Relaxed structures: I-4 ZnAl2Se4(100) on Cmce P(010)

2 cells of ZnAl2Se4(100) on 8 of P(010), with [010] along [10-1]; the film is strained by +1.9% and −3.9% in the plane and +1.2% along its normal. The learned potential PET-MAD placed the film on the substrate, for up to three pairs of terminations. DFT then relaxed up to 6 Å on each side of the interface, with the rest of the substrate held and the rest of the film rigid, and the same atoms of each slab alone.

The interface (28 Al, 160 P, 56 Se and 14 Zn atoms), relaxed in r2SCAN+rVV10:
258
Lattice="3.2871 4.4837 0 -16.4357 13.451 0 0 0 60.48" pbc="T T F"
P -0.008 0.436 6.947
P -3.295 4.92 6.947
P -0.008 4.92 6.947
P -9.87 9.404 6.947
P -6.582 9.404 6.947
P -3.295 9.404 6.947
P -13.157 13.887 6.947
P -9.87 13.887 6.947
P -1.651 1.893 6.954
P -4.939 6.376 6.954
P -1.651 6.376 6.954
P -11.513 10.86 6.954
P -8.226 10.86 6.954
P -4.939 10.86 6.954
P -14.8 15.344 6.954
P -11.513 15.344 6.954
P -1.651 2.674 9.044
P 1.636 2.674 9.044
P -3.296 4.137 9.04
P -0.009 4.137 9.04
P -8.225 7.158 9.044
P -4.938 7.158 9.044
P -1.651 7.158 9.044
P -9.87 8.621 9.04
P -6.583 8.621 9.04
P -3.296 8.621 9.04
P -11.512 11.642 9.044
P -8.225 11.642 9.044
P -13.158 13.105 9.04
P -9.87 13.105 9.04
P -11.512 16.125 9.044
P -13.157 17.588 9.04
P 0 1.855 12.26
P -4.931 4.871 12.26
P -1.644 4.871 12.26
P 1.644 4.871 12.26
P -6.574 6.339 12.26
P -3.287 6.339 12.26
P 0 6.339 12.26
P -8.218 9.354 12.26
P -4.931 9.354 12.26
P -13.149 10.822 12.26
P -9.861 10.822 12.26
P -6.574 10.822 12.26
P -14.792 13.838 12.26
P -11.505 13.838 12.26
P -8.218 13.838 12.26
P -13.149 15.306 12.26
P 0 2.629 14.371
P -4.931 4.097 14.371
P -1.644 4.097 14.371
P 1.644 4.097 14.371
P -6.574 7.112 14.371
P -3.287 7.112 14.371
P 0 7.112 14.371
P -8.218 8.58 14.371
P -4.931 8.58 14.371
P -13.149 11.596 14.371
P -9.861 11.596 14.371
P -6.574 11.596 14.371
P -14.792 13.064 14.371
P -11.505 13.064 14.371
P -8.218 13.064 14.371
P -13.149 16.08 14.371
P 0 0.387 17.589
P -1.644 1.855 17.589
P -3.287 4.871 17.589
P 0 4.871 17.589
P -4.931 6.339 17.589
P -1.644 6.339 17.589
P -9.861 9.354 17.589
P -6.574 9.354 17.589
P -3.287 9.354 17.589
P -11.505 10.822 17.589
P -8.218 10.822 17.589
P -4.931 10.822 17.589
P -13.149 13.838 17.589
P -9.861 13.838 17.589
P -14.792 15.306 17.589
P -11.505 15.306 17.589
P -1.644 2.629 19.7
P 1.644 2.629 19.7
P -3.287 4.097 19.7
P 0 4.097 19.7
P -8.218 7.112 19.7
P -4.931 7.112 19.7
P -1.644 7.112 19.7
P -9.861 8.58 19.7
P -6.574 8.58 19.7
P -3.287 8.58 19.7
P -11.505 11.596 19.7
P -8.218 11.596 19.7
P -13.149 13.064 19.7
P -9.861 13.064 19.7
P -11.505 16.08 19.7
P -13.149 17.548 19.7
P 0 1.855 22.919
P -4.931 4.871 22.919
P -1.644 4.871 22.919
P 1.644 4.871 22.919
P -6.574 6.339 22.919
P -3.287 6.339 22.919
P 0 6.339 22.919
P -8.218 9.354 22.919
P -4.931 9.354 22.919
P -13.149 10.822 22.919
P -9.861 10.822 22.919
P -6.574 10.822 22.919
P -14.792 13.838 22.919
P -11.505 13.838 22.919
P -8.218 13.838 22.919
P -13.149 15.306 22.919
P 0 2.629 25.03
P -4.931 4.097 25.03
P -1.644 4.097 25.03
P 1.644 4.097 25.03
P -6.574 7.112 25.03
P -3.287 7.112 25.03
P 0 7.112 25.03
P -8.218 8.58 25.03
P -4.931 8.58 25.03
P -13.149 11.596 25.03
P -9.861 11.596 25.03
P -6.574 11.596 25.03
P -14.792 13.064 25.03
P -11.505 13.064 25.03
P -8.218 13.064 25.03
P -13.149 16.08 25.03
P -0.002 0.321 28.246
P -1.643 1.798 28.215
P -3.296 4.8 28.235
P 0.001 4.808 28.245
P -4.95 6.267 28.211
P -1.651 6.275 28.223
P -9.865 9.305 28.223
P -11.511 10.78 28.244
P -13.16 13.773 28.214
P -9.866 13.785 28.231
P -14.801 15.252 28.243
P -11.519 15.251 28.25
P -6.59 9.291 28.257
P -3.303 9.269 28.259
P -8.222 10.779 28.256
P -4.938 10.754 28.254
P -1.648 2.566 30.327
P -4.946 7.032 30.324
P -1.641 7.028 30.342
P -9.867 8.534 30.335
P -13.162 13.018 30.33
P 1.637 2.568 30.364
P -3.297 4.032 30.352
P -0.007 4.037 30.364
P -8.234 7.056 30.364
P -6.58 8.509 30.366
P -3.293 8.492 30.374
P -11.508 11.552 30.361
P -8.229 11.556 30.37
P -9.869 13.033 30.351
P -11.509 16.022 30.37
P -13.157 17.489 30.366
Se -3.586 6.314 33.513
Se -11.812 13.052 33.534
Se -2.931 2.461 33.635
Se -11.153 9.197 33.623
Al -3.267 4.465 34.853
Al -11.485 11.192 34.858
Zn -3.509 7.739 35.318
Zn -11.727 14.476 35.339
Al 0.357 5.552 35.427
Al -7.856 12.284 35.415
Se -0.827 0.695 36.409
Se -9.043 7.424 36.405
Se -1.48 4.694 36.532
Se -5.637 8.041 36.479
Se -9.691 11.423 36.527
Se -13.859 14.769 36.485
Se -4.971 4.122 36.572
Se -13.182 10.849 36.585
Zn -1.135 2.681 37.893
Al -5.303 6.1 37.875
Zn -9.353 9.409 37.889
Al -5.694 9.986 37.876
Al -13.52 12.829 37.881
Al -13.914 16.713 37.883
Se -3.341 6.331 39.231
Se -11.555 13.056 39.231
Se -7.161 5.9 39.344
Se 0.141 6.913 39.277
Se -15.379 12.625 39.348
Se -8.077 13.639 39.275
Se 0.73 2.947 39.408
Se -7.486 9.675 39.404
Al -3.237 4.402 40.666
Al 0.477 4.979 40.667
Zn -3.657 8.312 40.664
Al -11.455 11.128 40.666
Al -7.741 11.705 40.667
Zn -11.875 15.037 40.664
Se -0.876 0.725 42.04
Se -9.094 7.45 42.04
Se -1.394 4.762 42.121
Se -5.622 8.038 42.095
Se -9.612 11.487 42.121
Se -13.84 14.764 42.095
Se -1.755 8.57 42.181
Se -9.973 15.296 42.181
Zn -1.192 2.707 43.47
Al -5.276 6.1 43.472
Zn -9.409 9.433 43.47
Al -5.703 10.007 43.472
Al -13.493 12.826 43.472
Al -13.921 16.733 43.472
Se -3.341 6.329 44.846
Se -11.559 13.055 44.846
Se -7.147 5.883 44.927
Se 0.13 6.917 44.9
Se -15.365 12.608 44.927
Se -8.088 13.643 44.9
Se 0.71 2.966 44.987
Se -7.508 9.691 44.987
Al -3.237 4.402 46.278
Al 0.477 4.979 46.278
Zn -3.657 8.312 46.276
Al -11.455 11.128 46.278
Al -7.741 11.705 46.278
Zn -11.875 15.037 46.276
Se -0.876 0.725 47.651
Se -1.394 4.762 47.733
Se -9.094 7.45 47.651
Se -5.622 8.038 47.706
Se -9.612 11.487 47.733
Se -13.84 14.764 47.706
Se -1.765 8.576 47.788
Se -9.983 15.302 47.788
Zn -1.196 2.685 49.063
Al -5.272 6.112 49.096
Zn -9.414 9.41 49.063
Al -5.691 10.009 49.077
Al -13.49 12.838 49.096
Al -13.909 16.734 49.077
Se -3.117 2.562 50.539
Se -7.157 5.897 50.55
Se -3.36 6.218 50.496
Se -11.335 9.288 50.539
Se -15.374 12.623 50.55
Se -11.578 12.943 50.496
Se 0.715 2.952 50.606
Se -7.503 9.677 50.606
Al -0.081 4.969 51.564
Zn -3.133 8.308 51.648
Al -8.299 11.695 51.564
Zn -11.351 15.033 51.648
Al -3.309 4.422 52.21
Al -11.527 11.148 52.21
Se -1.305 4.643 53.443
Se -9.523 11.369 53.443
Se -1.884 8.7 53.538
Se -10.102 15.426 53.538

The strained slab of I-4 ZnAl2Se4(100) alone (28 Al, 56 Se and 14 Zn atoms), relaxed in r2SCAN+rVV10:
98
Lattice="3.2871 4.4837 0 -16.4357 13.451 0 0 0 33.6" pbc="T T F"
Se -3.593 6.31 6.779
Se -11.81 13.035 6.779
Se -2.927 2.459 6.896
Se -11.145 9.184 6.896
Al -3.276 4.462 8.121
Al -11.494 11.187 8.12
Zn -3.528 7.719 8.589
Zn -11.746 14.443 8.589
Al 0.367 5.57 8.702
Al -7.851 12.294 8.701
Se -0.837 0.701 9.714
Se -9.055 7.426 9.713
Se -4.989 4.123 9.84
Se -1.485 4.714 9.797
Se -5.634 8.04 9.776
Se -13.206 10.848 9.84
Se -9.703 11.437 9.796
Se -13.852 14.765 9.776
Zn -1.145 2.706 11.165
Al -5.303 6.092 11.158
Zn -9.363 9.43 11.165
Al -5.699 9.983 11.175
Al -13.522 12.817 11.158
Al -13.916 16.708 11.174
Se -3.345 6.329 12.519
Se -11.563 13.055 12.519
Se -7.156 5.892 12.63
Se 0.141 6.916 12.567
Se -15.374 12.618 12.63
Se -8.076 13.642 12.568
Se 0.72 2.953 12.69
Se -7.499 9.679 12.689
Al -3.234 4.403 13.95
Al 0.48 4.98 13.95
Zn -3.654 8.312 13.947
Al -11.452 11.129 13.95
Al -7.738 11.706 13.95
Zn -11.872 15.038 13.947
Se -0.873 0.726 15.323
Se -9.091 7.451 15.323
Se -1.391 4.763 15.404
Se -5.619 8.039 15.378
Se -9.609 11.488 15.404
Se -13.837 14.764 15.378
Se -1.752 8.571 15.464
Se -9.97 15.297 15.464
Zn -1.188 2.708 16.753
Al -5.273 6.101 16.756
Zn -9.406 9.433 16.753
Al -5.7 10.008 16.755
Al -13.49 12.826 16.756
Al -13.918 16.733 16.755
Se -3.338 6.33 18.129
Se -11.556 13.056 18.129
Se -7.144 5.883 18.21
Se 0.133 6.918 18.184
Se -15.362 12.609 18.21
Se -8.085 13.643 18.184
Se 0.713 2.966 18.27
Se -7.505 9.692 18.27
Al -3.234 4.403 19.561
Al 0.48 4.98 19.561
Zn -3.654 8.312 19.559
Al -11.452 11.129 19.561
Al -7.738 11.706 19.561
Zn -11.872 15.038 19.559
Se -0.873 0.726 20.934
Se -9.091 7.451 20.934
Se -1.391 4.763 21.016
Se -5.619 8.039 20.989
Se -9.609 11.488 21.016
Se -13.837 14.764 20.989
Se -1.762 8.577 21.071
Se -9.98 15.303 21.071
Zn -1.193 2.685 22.346
Zn -9.411 9.411 22.346
Al -5.269 6.113 22.379
Al -5.688 10.01 22.361
Al -13.487 12.838 22.379
Al -13.906 16.735 22.361
Se -3.114 2.563 23.823
Se -7.154 5.898 23.833
Se -3.357 6.218 23.779
Se -11.332 9.289 23.823
Se -15.371 12.623 23.833
Se -11.575 12.944 23.779
Se 0.718 2.952 23.889
Se -7.5 9.678 23.889
Al -0.078 4.97 24.847
Al -8.295 11.695 24.847
Zn -3.13 8.309 24.931
Zn -11.348 15.034 24.931
Al -3.306 4.423 25.493
Al -11.524 11.149 25.493
Se -1.302 4.644 26.726
Se -9.52 11.37 26.726
Se -1.881 8.701 26.821
Se -10.099 15.427 26.821
